Relaxed point defects in TaHf2N3O2 (Cmcm)

Each is one defect in a periodic cell, named by the atoms that it adds and removes. Nearby atoms may have rearranged, and its site needn't be the most stable one. Unless it was free, the lattice is the bulk crystal's, which may come from another functional.

One interstitial N atom (Hf20N31O20Ta10, charge +2, atomic moments summing to 0.7 μB), loosely relaxed in r2SCAN:
81
Lattice="0 0 -10.2725 0 10.3469 0 10.1368 5.1735 0" pbc="T T T"
Hf 0.001 8.935 -9.727
Hf 2.043 3.699 -9.62
Hf 6.069 3.724 -9.632
Hf 4.071 8.898 -9.634
Hf 8.092 8.871 -9.621
N 0.001 3.152 -9.45
N 6.075 8.308 -9.452
N 4.064 3.137 -9.45
N 1.986 8.297 -9.359
N 8.156 13.469 -9.359
O 2.244 5.65 -9.087
O 7.868 10.822 -9.095
O 0.001 0.501 -9.046
O 6.113 5.673 -9.048
O 4.029 10.848 -9.048
Ta 3.973 2.039 -7.704
Ta 0.005 2.071 -7.704
N 2.02 2.582 -7.704
Ta 2.341 7.152 -7.704
Ta 6.173 7.212 -7.705
N 0.019 7.262 -7.706
N 4.142 7.742 -7.705
N 8.122 7.759 -7.704
N 10.098 11.244 -7.703
Ta 7.814 12.325 -7.704
N 6.006 12.912 -7.704
O 0.001 0.501 -6.363
O 6.113 5.673 -6.361
O 4.03 10.847 -6.36
O 2.243 5.65 -6.323
O 7.868 10.822 -6.313
N 1.985 8.298 -6.051
N 4.064 3.138 -5.959
N 0.001 3.153 -5.958
N 6.075 8.308 -5.957
N 8.156 13.469 -6.049
Hf 2.043 3.699 -5.788
Hf 6.068 3.724 -5.776
Hf 4.071 8.897 -5.775
Hf 8.092 8.872 -5.787
Hf 0 8.935 -5.681
Hf 0.002 1.565 -4.462
Hf 2.043 6.685 -4.461
Hf 6.08 6.711 -4.457
Hf 4.06 11.885 -4.458
Hf 8.094 11.858 -4.461
N 2.033 2.089 -4.309
N 0.001 7.25 -4.318
N 4.046 7.279 -4.317
N 8.105 7.262 -4.309
N 6.091 12.454 -4.315
O 1.997 4.732 -3.902
O 6.085 4.736 -3.911
O 4.046 9.91 -3.911
O 8.144 9.904 -3.899
O 10.134 15.072 -3.907
N 0.001 2.647 -2.568
N 4.064 2.662 -2.568
Ta 2.018 3.173 -2.568
Ta 6.071 3.18 -2.568
N 2.026 7.815 -2.568
N 6.074 7.837 -2.568
Ta 8.097 8.347 -2.568
Ta 4.041 8.352 -2.569
N 8.112 12.989 -2.568
Ta 10.124 13.469 -2.568
O 1.998 4.732 -1.235
O 6.085 4.736 -1.224
O 0.001 9.898 -1.229
O 4.048 9.909 -1.225
O 8.144 9.904 -1.236
N 2.033 2.09 -0.827
N 0 7.251 -0.818
N 4.046 7.28 -0.819
N 8.106 7.262 -0.827
N 6.091 12.454 -0.82
Hf 0.002 1.564 -0.674
Hf 2.044 6.685 -0.676
Hf 6.08 6.712 -0.68
Hf 4.06 11.885 -0.679
Hf 8.094 11.858 -0.675

One interstitial N atom (Hf20N31O20Ta10, charge -2, atomic moments summing to 0.7 μB), loosely relaxed in r2SCAN:
81
Lattice="0 0 -10.2725 0 10.3469 0 10.1368 5.1735 0" pbc="T T T"
Hf 4.055 8.92 -9.686
Hf 1.997 3.679 -9.606
Hf 6.116 3.68 -9.609
Hf 0.026 8.8 -9.588
Hf 8.084 8.797 -9.587
N 4.057 3.176 -9.481
N 2.06 8.238 -9.476
N 6.051 8.239 -9.477
N 10.122 8.25 -9.487
N 8.129 13.424 -9.483
O 0.019 0.439 -9.066
O 1.797 5.625 -9.124
O 6.315 5.624 -9.125
O 8.098 10.785 -9.066
O 4.058 10.896 -9.096
Ta 4.068 2.088 -7.725
N 2.031 2.589 -7.725
N 4.057 6.22 -7.737
Ta 2.279 7.137 -7.725
Ta 5.833 7.135 -7.726
Ta 10.091 7.179 -7.725
N 8.149 7.72 -7.725
N 4.058 8.361 -7.724
Ta 8.174 12.351 -7.725
N 6.084 12.928 -7.725
N 10.11 12.889 -7.725
O 0.018 0.439 -6.385
O 8.098 10.786 -6.384
O 4.058 10.896 -6.355
O 1.803 5.625 -6.328
O 6.306 5.624 -6.326
N 4.056 3.176 -5.97
N 2.059 8.239 -5.975
N 6.051 8.239 -5.974
N 10.121 8.251 -5.964
N 8.128 13.425 -5.968
Hf 0.026 8.8 -5.862
Hf 8.084 8.797 -5.863
Hf 1.997 3.679 -5.844
Hf 6.115 3.678 -5.841
Hf 4.055 8.921 -5.763
Hf 0 1.483 -4.486
Hf 2.02 6.659 -4.49
Hf 6.092 6.66 -4.489
Hf 8.114 11.827 -4.487
Hf 4.056 11.896 -4.483
N 2.022 2.054 -4.334
N -0.001 7.213 -4.323
N 4.054 7.227 -4.296
N 8.111 7.212 -4.323
N 6.091 12.4 -4.334
O 2.041 4.692 -3.914
O 6.07 4.691 -3.914
O 0 9.857 -3.935
O 4.051 9.931 -3.891
O 8.106 9.858 -3.935
N 0.004 2.608 -2.589
N 4.056 2.651 -2.589
Ta 2.004 3.137 -2.589
Ta 6.083 3.135 -2.589
N 2.015 7.826 -2.589
N 6.095 7.824 -2.589
Ta 4.038 8.316 -2.589
Ta 8.084 8.311 -2.589
N 8.108 12.953 -2.589
Ta 10.135 13.483 -2.589
O 2.038 4.692 -1.265
O 6.069 4.691 -1.264
O 4.051 9.93 -1.287
O 0 9.857 -1.243
O 8.106 9.858 -1.244
N -0.001 7.214 -0.855
N 4.054 7.227 -0.882
N 8.111 7.213 -0.856
N 2.022 2.054 -0.844
N 6.091 12.401 -0.843
Hf 0.001 1.483 -0.693
Hf 2.02 6.658 -0.688
Hf 6.093 6.66 -0.689
Hf 8.114 11.827 -0.69
Hf 4.057 11.895 -0.694

One interstitial Hf atom (Hf21N30O20Ta10, charge +4), loosely relaxed in r2SCAN:
81
Lattice="0 0 -10.2725 0 10.3469 0 10.1368 5.1735 0" pbc="T T T"
Hf 1.948 3.644 -9.651
Hf 6.141 3.644 -9.653
Hf 4.042 8.85 -9.602
Hf 8.122 8.863 -9.627
Hf 10.101 14.039 -9.63
N 10.114 8.283 -9.453
N 8.112 13.457 -9.453
N 2.007 8.315 -9.435
N 6.078 8.316 -9.435
N 4.046 3.416 -9.218
O 10.113 5.646 -9.058
O 8.114 10.82 -9.058
O 4.041 10.877 -9.09
O 2.336 5.63 -8.969
O 5.752 5.631 -8.966
Ta 0.024 1.996 -7.706
N 2 2.524 -7.706
Hf 4.044 5.172 -7.704
Ta 1.903 7.318 -7.706
Ta 6.196 7.321 -7.707
N 4.044 7.558 -7.706
N 8.128 7.7 -7.707
Ta 4.052 12.345 -7.706
Ta 8.076 12.343 -7.706
N 6.09 12.866 -7.706
N 10.099 12.874 -7.706
O 2.334 5.629 -6.444
O 5.753 5.631 -6.446
O 10.111 5.646 -6.356
O 8.113 10.819 -6.356
O 4.038 10.879 -6.321
N 4.045 3.422 -6.199
N 2.007 8.315 -5.978
N 6.077 8.316 -5.979
N 10.113 8.284 -5.961
N 8.112 13.457 -5.96
Hf 1.947 3.643 -5.761
Hf 6.141 3.645 -5.76
Hf 4.041 8.848 -5.812
Hf 8.121 8.863 -5.786
Hf 10.101 14.038 -5.783
Hf 10.117 6.66 -4.459
Hf 8.108 11.834 -4.458
Hf 2.025 6.704 -4.429
Hf 6.065 6.703 -4.431
Hf 4.044 11.817 -4.408
N 2.042 2.093 -4.336
N 8.095 7.228 -4.314
N 4.045 7.287 -4.33
N 6.043 12.44 -4.337
N 10.128 12.399 -4.312
O 1.962 4.731 -3.928
O 6.122 4.73 -3.928
O 4.046 9.899 -3.898
O 8.088 9.87 -3.904
O 10.13 15.045 -3.904
N 0.007 2.624 -2.571
N 4.043 2.648 -2.569
Ta 1.995 3.184 -2.571
Ta 6.07 3.183 -2.57
N 2.026 7.78 -2.57
N 6.061 7.777 -2.57
Ta 4.033 8.339 -2.571
Ta 8.115 8.318 -2.571
N 8.078 12.971 -2.571
Ta 10.089 13.491 -2.571
O 1.962 4.731 -1.212
O 6.12 4.73 -1.212
O 4.044 9.899 -1.239
O 8.09 9.871 -1.237
O 10.129 15.044 -1.237
N 2.042 2.094 -0.804
N 8.095 7.228 -0.826
N 4.044 7.289 -0.811
N 6.044 12.44 -0.804
N 10.128 12.401 -0.829
Hf 2.026 6.704 -0.712
Hf 6.066 6.704 -0.711
Hf 10.118 6.66 -0.683
Hf 4.044 11.819 -0.729
Hf 8.108 11.834 -0.683

One interstitial Hf atom (Hf21N30O20Ta10, charge +3, atomic moments summing to 0.8 μB), loosely relaxed in r2SCAN:
81
Lattice="0 0 -10.2725 0 10.3469 0 10.1368 5.1735 0" pbc="T T T"
Hf 1.964 3.65 -9.631
Hf 6.126 3.655 -9.629
Hf 4.04 8.86 -9.621
Hf 8.124 8.859 -9.619
Hf 10.1 14.034 -9.62
N 10.119 8.282 -9.452
N 8.107 13.454 -9.455
N 2.012 8.318 -9.445
N 6.074 8.33 -9.443
N 4.044 3.375 -9.255
O 10.105 5.643 -9.059
O 8.128 10.817 -9.058
O 4.042 10.871 -9.088
O 2.282 5.631 -8.997
O 5.8 5.638 -8.999
Ta 0.015 1.999 -7.706
N 2.001 2.484 -7.706
Hf 4.049 5.259 -7.705
Ta 1.934 7.323 -7.707
Ta 6.158 7.341 -7.707
N 4.043 7.55 -7.707
N 8.126 7.704 -7.707
Ta 8.081 12.343 -7.706
Ta 4.049 12.357 -7.706
N 6.095 12.835 -7.706
N 10.102 12.9 -7.706
O 2.28 5.63 -6.417
O 5.8 5.637 -6.414
O 10.105 5.643 -6.354
O 8.125 10.816 -6.355
O 4.041 10.872 -6.324
N 4.045 3.38 -6.161
N 2.012 8.318 -5.968
N 6.074 8.329 -5.97
N 10.118 8.282 -5.961
N 8.107 13.455 -5.958
Hf 1.963 3.649 -5.782
Hf 6.126 3.655 -5.783
Hf 4.04 8.859 -5.792
Hf 8.124 8.859 -5.793
Hf 10.1 14.034 -5.793
Hf 10.122 6.662 -4.462
Hf 8.103 11.837 -4.46
Hf 2.018 6.696 -4.433
Hf 6.071 6.698 -4.434
Hf 4.045 11.833 -4.424
N 2.038 2.086 -4.33
N 8.097 7.228 -4.315
N 4.044 7.278 -4.326
N 6.048 12.436 -4.332
N 10.127 12.399 -4.312
O 1.97 4.724 -3.924
O 6.115 4.727 -3.924
O 4.044 9.902 -3.901
O 8.09 9.871 -3.905
O 10.129 15.045 -3.904
N 0 2.626 -2.571
N 4.044 2.647 -2.57
Ta 1.997 3.175 -2.57
Ta 6.067 3.178 -2.57
N 2.025 7.782 -2.57
N 6.062 7.782 -2.57
Ta 4.034 8.333 -2.57
Ta 8.116 8.32 -2.57
N 8.083 12.971 -2.571
Ta 10.089 13.492 -2.571
O 1.972 4.724 -1.216
O 6.114 4.727 -1.217
O 4.043 9.903 -1.239
O 8.089 9.871 -1.236
O 10.128 15.045 -1.237
N 2.037 2.086 -0.811
N 8.097 7.229 -0.825
N 4.043 7.279 -0.814
N 6.049 12.437 -0.809
N 10.127 12.4 -0.828
Hf 2.018 6.696 -0.708
Hf 6.071 6.698 -0.707
Hf 10.123 6.662 -0.679
Hf 4.046 11.834 -0.713
Hf 8.103 11.837 -0.681

One interstitial Ta atom (Hf20N30O20Ta11, charge +5), loosely relaxed in r2SCAN:
81
Lattice="0 0 -10.2725 0 10.3469 0 10.1368 5.1735 0" pbc="T T T"
Hf 2.017 3.636 -9.609
Hf 6.1 3.662 -9.626
Hf 4.122 8.795 -9.641
Hf 8.073 8.837 -9.63
Hf 10.051 13.968 -9.644
N 4.053 3.115 -9.443
N 6.079 8.265 -9.448
N 10.12 8.286 -9.443
N 8.097 13.439 -9.445
O 6.095 5.621 -9.065
O 2.016 5.717 -9.12
N 2.017 8.729 -9.084
O 8.08 10.793 -9.065
O 0.33 0.431 -8.942
O 3.702 10.781 -8.937
Ta 4.168 2.126 -7.71
N 2.02 2.357 -7.709
Ta 2.023 7.109 -7.709
Ta 6.054 7.133 -7.709
Ta 10.015 7.294 -7.71
N 4.056 7.626 -7.709
N 8.078 7.673 -7.709
Ta 2.02 10.267 -7.709
Ta 8.132 12.307 -7.709
N 6.1 12.847 -7.709
N 10.123 12.796 -7.709
O 0.33 0.428 -6.479
O 3.701 10.78 -6.479
O 6.094 5.62 -6.354
O 8.078 10.793 -6.354
O 2.013 5.717 -6.298
N 2.018 8.728 -6.331
N 4.053 3.114 -5.976
N 6.079 8.264 -5.971
N 10.121 8.284 -5.974
N 8.097 13.439 -5.973
Hf 2.017 3.636 -5.808
Hf 6.1 3.662 -5.792
Hf 4.123 8.794 -5.777
Hf 8.073 8.836 -5.788
Hf 10.051 13.967 -5.775
Hf 6.072 6.631 -4.463
Hf 8.1 11.805 -4.465
Hf 2.021 6.571 -4.35
Hf 10.125 6.681 -4.428
N 0.039 7.253 -4.355
N 3.997 7.253 -4.359
Hf 4.048 11.854 -4.431
N 2.017 2.076 -4.34
N 8.089 7.201 -4.313
N 6.081 12.377 -4.316
O 2.023 4.669 -3.886
O 6.056 4.671 -3.906
O 8.113 9.845 -3.906
O 4.096 9.879 -3.941
O 10.073 15.053 -3.942
N 4.042 2.563 -2.573
Ta 2.01 3.1 -2.573
Ta 6.103 3.122 -2.573
N 10.129 7.741 -2.573
N 2.015 7.78 -2.572
N 6.029 7.774 -2.573
Ta 4.05 8.346 -2.573
Ta 8.054 8.293 -2.573
N 8.136 12.944 -2.573
Ta 10.102 13.52 -2.573
O 2.02 4.669 -1.258
O 6.057 4.671 -1.24
O 8.111 9.846 -1.24
O 4.094 9.88 -1.205
O 10.073 15.053 -1.203
N 2.017 2.077 -0.806
Hf 2.02 6.571 -0.795
N 8.089 7.202 -0.833
N 0.039 7.254 -0.789
N 3.996 7.254 -0.786
N 6.081 12.378 -0.829
Hf 6.072 6.631 -0.683
Hf 10.126 6.681 -0.717
Hf 8.1 11.806 -0.682
Hf 4.049 11.855 -0.716

One interstitial Ta atom (Hf20N30O20Ta11, charge +4, atomic moments summing to 0.8 μB), loosely relaxed in r2SCAN:
81
Lattice="0 0 -10.2725 0 10.3469 0 10.1368 5.1735 0" pbc="T T T"
Hf 2.015 3.652 -9.621
Hf 6.1 3.66 -9.623
Hf 4.106 8.802 -9.623
Hf 8.073 8.835 -9.626
Hf 10.069 13.975 -9.624
N 4.047 3.124 -9.442
N 6.079 8.259 -9.449
N 10.124 8.291 -9.442
N 8.095 13.432 -9.447
O 6.105 5.616 -9.064
O 2.016 5.704 -9.114
N 2.019 8.662 -9.142
O 8.072 10.789 -9.065
O 0.291 0.434 -8.974
O 3.741 10.783 -8.975
Ta 4.147 2.129 -7.71
N 2.019 2.336 -7.709
Ta 2.02 7.143 -7.708
Ta 6.05 7.133 -7.709
Ta 10.029 7.292 -7.709
N 4.067 7.599 -7.709
N 8.084 7.683 -7.709
Ta 2.024 10.339 -7.709
Ta 8.131 12.309 -7.709
N 10.111 12.769 -7.709
N 6.091 12.851 -7.709
O 0.288 0.432 -6.447
O 6.104 5.615 -6.354
O 3.741 10.783 -6.445
O 8.071 10.789 -6.354
O 2.014 5.704 -6.302
N 2.019 8.663 -6.277
N 4.047 3.123 -5.977
N 6.079 8.259 -5.969
N 10.125 8.291 -5.976
N 8.095 13.433 -5.972
Hf 2.016 3.651 -5.797
Hf 6.099 3.66 -5.794
Hf 4.105 8.802 -5.795
Hf 8.073 8.834 -5.792
Hf 10.068 13.974 -5.795
Hf 6.07 6.635 -4.466
Hf 8.105 11.808 -4.468
Hf 2.02 6.592 -4.376
Hf 10.124 6.675 -4.431
Hf 4.05 11.849 -4.432
N 2.018 2.077 -4.336
N 0.031 7.249 -4.348
N 4.005 7.249 -4.35
N 8.093 7.201 -4.314
N 6.079 12.377 -4.317
O 2.022 4.681 -3.89
O 6.056 4.672 -3.906
O 8.113 9.846 -3.906
O 4.089 9.878 -3.936
O 10.081 15.051 -3.936
N 4.039 2.569 -2.573
Ta 2.01 3.108 -2.573
Ta 6.1 3.122 -2.573
N 10.133 7.744 -2.573
N 2.018 7.785 -2.572
N 6.042 7.774 -2.573
Ta 4.047 8.34 -2.573
Ta 8.056 8.295 -2.573
N 8.127 12.948 -2.573
Ta 10.106 13.512 -2.574
O 2.018 4.681 -1.254
O 6.057 4.672 -1.24
O 8.113 9.846 -1.24
O 4.088 9.878 -1.21
O 10.082 15.051 -1.209
N 2.018 2.079 -0.809
Hf 2.02 6.592 -0.769
N 0.03 7.25 -0.797
N 4.005 7.25 -0.796
N 8.093 7.202 -0.832
N 6.079 12.377 -0.829
Hf 6.07 6.635 -0.68
Hf 10.125 6.675 -0.715
Hf 8.105 11.809 -0.678
Hf 4.051 11.85 -0.714

O in place of one Hf atom (Hf19N30O21Ta10, charge -2), loosely relaxed in r2SCAN:
80
Lattice="0 0 -10.2725 0 10.3469 0 10.1368 5.1735 0" pbc="T T T"
Hf 2.027 3.659 -9.624
Hf 6.099 3.654 -9.602
Hf 4.077 8.831 -9.591
Hf 8.15 8.832 -9.59
Hf 0.034 8.857 -9.631
N 4.068 3.103 -9.451
N 6.104 8.282 -9.453
N 8.141 13.479 -9.454
N 0.022 3.113 -9.447
N 2.056 8.282 -9.444
O 0.035 0.484 -9.155
O 6.09 5.64 -9.063
O 4.086 10.804 -9.051
O 8.137 10.825 -9.059
O 2.049 5.635 -9.033
N 2.046 2.508 -7.696
Ta 2.019 7.192 -7.698
Ta 6.132 7.186 -7.722
N 0.03 7.684 -7.714
N 4.079 7.74 -7.696
N 8.095 7.713 -7.716
Ta 4.069 12.377 -7.702
Ta 8.181 12.404 -7.71
N 6.106 12.902 -7.714
Ta 0.037 1.996 -7.646
O 10.109 5.564 -6.619
O 2.066 5.627 -6.361
O 6.125 5.622 -6.378
O 4.09 10.805 -6.371
O 8.101 10.83 -6.406
N 10.122 8.413 -6.064
N 4.074 3.102 -5.974
N 2.032 8.299 -5.957
N 8.146 13.477 -5.96
N 6.104 8.253 -5.928
Hf 8.149 8.897 -5.851
Hf 6.097 3.643 -5.824
Hf 4.054 8.844 -5.831
Hf 2.008 3.601 -5.749
Hf 0.023 8.978 -5.742
Hf 2.018 6.648 -4.496
Hf 5.966 6.644 -4.48
Hf 4.055 11.846 -4.45
Hf 8.127 11.845 -4.467
N 8.29 7.294 -4.43
N 2.091 2.102 -4.284
N 0.013 7.132 -4.315
N 4.051 7.191 -4.346
N 6.1 12.397 -4.331
O 8.055 9.878 -3.956
O 2.053 4.707 -3.902
O 5.961 4.669 -3.927
O 0.089 9.756 -3.893
O 4.073 9.849 -3.917
O 8.269 6.303 -3.622
N 4.118 2.582 -2.551
Ta 2 3.114 -2.633
Ta 6.079 3.123 -2.576
N 6.102 7.722 -2.646
N 2.068 7.76 -2.581
Ta 0.025 8.312 -2.644
Ta 4.064 8.302 -2.566
N 8.127 12.943 -2.579
Ta 8.278 8.354 -2.531
N 0.016 2.889 -2.442
O 2.118 4.701 -1.199
O 6.121 4.695 -1.241
O 0.011 9.854 -1.242
O 4.092 9.86 -1.239
O 8.111 9.877 -1.238
N 2.051 2.031 -0.84
N 0.034 7.211 -0.809
N 4.09 7.237 -0.826
N 8.127 7.238 -0.79
N 6.113 12.402 -0.805
Hf 0.027 1.485 -0.697
Hf 2.047 6.658 -0.677
Hf 6.129 6.672 -0.709
Hf 4.075 11.841 -0.682
Hf 8.151 11.855 -0.673

O in place of one Hf atom (Hf19N30O21Ta10, charge -4), loosely relaxed in r2SCAN:
80
Lattice="0 0 -10.2725 0 10.3469 0 10.1368 5.1735 0" pbc="T T T"
Hf 1.99 3.648 -9.589
Hf 6.064 3.668 -9.572
Hf 4.018 8.838 -9.582
Hf 8.095 8.835 -9.611
Hf 10.116 14.042 -9.609
N 10.104 8.293 -9.456
N 4.045 3.115 -9.448
N 1.996 8.291 -9.422
N 6.049 8.29 -9.44
N 8.097 13.478 -9.416
O 0.061 0.495 -9.176
O 4.03 10.819 -9.054
O 2.001 5.635 -9.028
O 6.041 5.644 -9.035
O 8.101 10.814 -9.013
N 2.039 2.522 -7.748
Ta 1.984 7.193 -7.675
Ta 6.093 7.208 -7.685
N 4.014 7.737 -7.695
N 8.056 7.688 -7.711
Ta 4.038 12.372 -7.679
Ta 8.148 12.383 -7.67
N 10.114 12.847 -7.689
N 6.063 12.941 -7.684
Ta 10.119 7.198 -7.637
O 9.941 5.538 -6.684
O 2.039 5.61 -6.363
O 6.033 5.641 -6.352
O 4.262 10.795 -6.414
O 8.049 10.818 -6.345
N 10.114 8.452 -6.131
N 1.989 8.312 -5.954
N 6.055 8.283 -5.961
N 4.021 3.104 -5.922
N 8.101 13.487 -5.938
Hf 6.058 3.669 -5.796
Hf 4.04 8.858 -5.819
Hf 1.937 3.585 -5.746
Hf 8.132 8.785 -5.746
Hf 10.108 14.184 -5.729
O 2.012 1.321 -5.265
Hf 2 6.672 -4.486
Hf 8.094 11.843 -4.472
Hf 6.081 6.698 -4.433
Hf 4.016 11.86 -4.424
N 4.023 7.247 -4.325
N 8.03 7.295 -4.27
N 10.116 12.314 -4.312
N 6.062 12.4 -4.318
N 1.941 2.02 -4.096
O 2.029 4.714 -3.919
O 6.075 4.702 -3.894
O 4.02 9.879 -3.902
O 8.078 9.897 -3.896
O 10.113 14.931 -3.872
Ta 6.054 3.139 -2.555
Ta 1.893 3.173 -2.57
N 1.999 7.746 -2.563
Ta 4.028 8.308 -2.563
Ta 8.168 8.306 -2.615
N 8.089 12.92 -2.557
Ta 10.107 13.475 -2.628
N 4.112 2.618 -2.544
N 5.985 7.778 -2.537
N 10.1 8.144 -2.357
O 2.055 4.716 -1.198
O 6.058 4.709 -1.215
O 4.023 9.881 -1.225
O 7.979 9.892 -1.18
O 10.091 15.027 -1.237
N 2.018 2.05 -0.824
N 4.009 7.241 -0.787
N 8.07 7.206 -0.83
N 6.082 12.417 -0.782
N 10.114 12.391 -0.776
Hf 1.985 6.67 -0.654
Hf 6.052 6.689 -0.677
Hf 10.114 6.683 -0.706
Hf 8.102 11.84 -0.651
Hf 4.04 11.87 -0.68

O in place of one Hf atom (Hf19N30O21Ta10, charge -6), loosely relaxed in r2SCAN:
80
Lattice="0 0 -10.2725 0 10.3469 0 10.1368 5.1735 0" pbc="T T T"
Hf 2.073 3.666 -9.614
Hf 6.124 3.653 -9.574
Hf 0.04 8.848 -9.562
Hf 4.092 8.839 -9.602
Hf 8.147 8.789 -9.616
N 0.048 3.129 -9.479
N 4.098 3.113 -9.462
N 6.114 8.27 -9.477
N 2.07 8.312 -9.433
N 8.149 13.455 -9.447
O 0.051 0.49 -9.119
O 6.133 5.634 -9.06
O 8.113 10.757 -9.058
O 2.115 5.631 -9.038
O 4.127 10.807 -9.037
N 0.029 7.51 -7.822
N 2.112 2.544 -7.717
Ta 6.083 7.195 -7.68
N 8.119 7.677 -7.717
N 4.105 7.787 -7.717
Ta 8.24 12.295 -7.739
Ta 4.129 12.406 -7.664
N 6.113 12.938 -7.705
Ta 0.07 2.095 -7.642
Ta 2.007 7.252 -7.627
O 0.076 0.476 -6.598
O 5.77 5.656 -6.454
O 4.137 10.824 -6.356
O 8.041 10.754 -6.358
O 2.117 5.678 -6.35
N 0.056 3.385 -6.188
N 8.151 13.271 -6.051
N 4.116 3.13 -5.961
N 2.065 8.335 -5.98
N 6.131 8.248 -5.949
Hf 2.044 3.658 -5.759
Hf 6.222 3.728 -5.778
Hf 4.09 8.826 -5.802
Hf 8.201 8.794 -5.775
Hf 9.567 14.649 -5.372
O 7.746 5.055 -5.029
Hf 6.266 6.58 -4.486
Hf 2.017 6.766 -4.508
Hf 8.163 11.842 -4.485
Hf 4.077 11.888 -4.458
N 2.126 2.147 -4.301
N 4.081 7.234 -4.331
N 8.145 7.392 -4.266
N 6.145 12.438 -4.327
N 10.132 12.497 -4.308
O 1.985 4.767 -3.91
O 4.127 9.879 -3.901
O 8.214 9.929 -3.885
O 5.65 4.683 -3.793
O 0.098 9.923 -3.598
Ta 1.958 3.14 -2.634
Ta 6.049 3.157 -2.582
N 6.085 7.73 -2.573
N 2.064 7.764 -2.551
Ta 4.135 8.272 -2.608
Ta 8.254 8.321 -2.616
N 4.136 2.542 -2.538
Ta 0.055 8.303 -2.549
N 8.127 12.947 -2.547
N 0.052 2.898 -2.382
O 2.161 4.713 -1.207
O 6.172 4.693 -1.207
O 4.11 9.864 -1.231
O 8.049 9.884 -1.2
O 0.021 9.826 -1.133
N 2.078 2.03 -0.842
N 0.042 7.182 -0.774
N 4.09 7.221 -0.813
N 8.151 7.193 -0.833
N 6.118 12.403 -0.786
Hf 0.054 1.491 -0.687
Hf 6.131 6.672 -0.694
Hf 4.097 11.839 -0.67
Hf 8.139 11.845 -0.69
Hf 2.072 6.663 -0.637

O in place of one Hf atom (Hf19N30O21Ta10, charge -3, atomic moments summing to 0.8 μB), loosely relaxed in r2SCAN:
80
Lattice="0 0 -10.2725 0 10.3469 0 10.1368 5.1735 0" pbc="T T T"
Hf 2.027 3.652 -9.633
Hf 6.104 3.657 -9.605
Hf 4.074 8.828 -9.594
Hf 8.151 8.829 -9.585
Hf 0.032 8.856 -9.632
N 0.027 3.114 -9.457
N 4.074 3.103 -9.461
N 8.14 13.474 -9.457
N 2.052 8.282 -9.446
N 6.101 8.287 -9.448
O 0.028 0.478 -9.163
O 6.081 5.637 -9.056
O 4.095 10.802 -9.055
O 8.143 10.826 -9.054
O 2.045 5.629 -9.035
N 2.068 2.491 -7.714
Ta 2.027 7.193 -7.697
Ta 6.131 7.198 -7.706
N 0.028 7.686 -7.712
N 4.07 7.733 -7.701
N 8.096 7.699 -7.721
Ta 4.064 12.373 -7.708
Ta 8.181 12.399 -7.711
N 6.114 12.908 -7.719
Ta 0.038 2.023 -7.634
O 10.13 5.57 -6.619
O 2.1 5.633 -6.364
O 6.132 5.629 -6.365
O 4.096 10.804 -6.373
O 8.086 10.826 -6.398
N 0.001 3.307 -6.141
N 4.077 3.103 -5.985
N 2.037 8.298 -5.96
N 8.149 13.479 -5.958
N 6.104 8.269 -5.946
Hf 2.001 3.61 -5.768
Hf 6.096 3.645 -5.826
Hf 4.069 8.838 -5.823
Hf 8.168 8.882 -5.83
Hf 0.03 8.982 -5.747
Hf 6.037 6.643 -4.457
Hf 2.035 6.653 -4.493
Hf 8.133 11.844 -4.474
Hf 4.05 11.85 -4.459
N 8.198 7.264 -4.421
N 2.096 2.106 -4.299
N 0.019 7.125 -4.322
N 4.072 7.205 -4.342
N 6.103 12.396 -4.336
O 2.05 4.707 -3.912
O 5.929 4.661 -3.934
O 0.106 9.741 -3.895
O 4.067 9.857 -3.915
O 8.083 9.874 -3.949
O 8.154 6.321 -3.475
N 4.122 2.583 -2.555
Ta 1.99 3.106 -2.648
Ta 6.076 3.122 -2.582
N 2.062 7.743 -2.581
N 6.072 7.764 -2.608
Ta 0.031 8.302 -2.648
Ta 4.081 8.303 -2.57
N 8.13 12.937 -2.583
Ta 8.273 8.328 -2.539
N 0.015 2.886 -2.439
O 2.121 4.698 -1.206
O 6.122 4.7 -1.244
O 0.011 9.847 -1.248
O 4.085 9.864 -1.236
O 8.099 9.869 -1.231
N 2.053 2.024 -0.853
N 0.032 7.203 -0.804
N 4.08 7.235 -0.817
N 8.124 7.236 -0.773
N 6.117 12.401 -0.811
Hf 0.024 1.484 -0.697
Hf 2.044 6.652 -0.68
Hf 6.121 6.681 -0.697
Hf 4.077 11.845 -0.688
Hf 8.155 11.846 -0.682
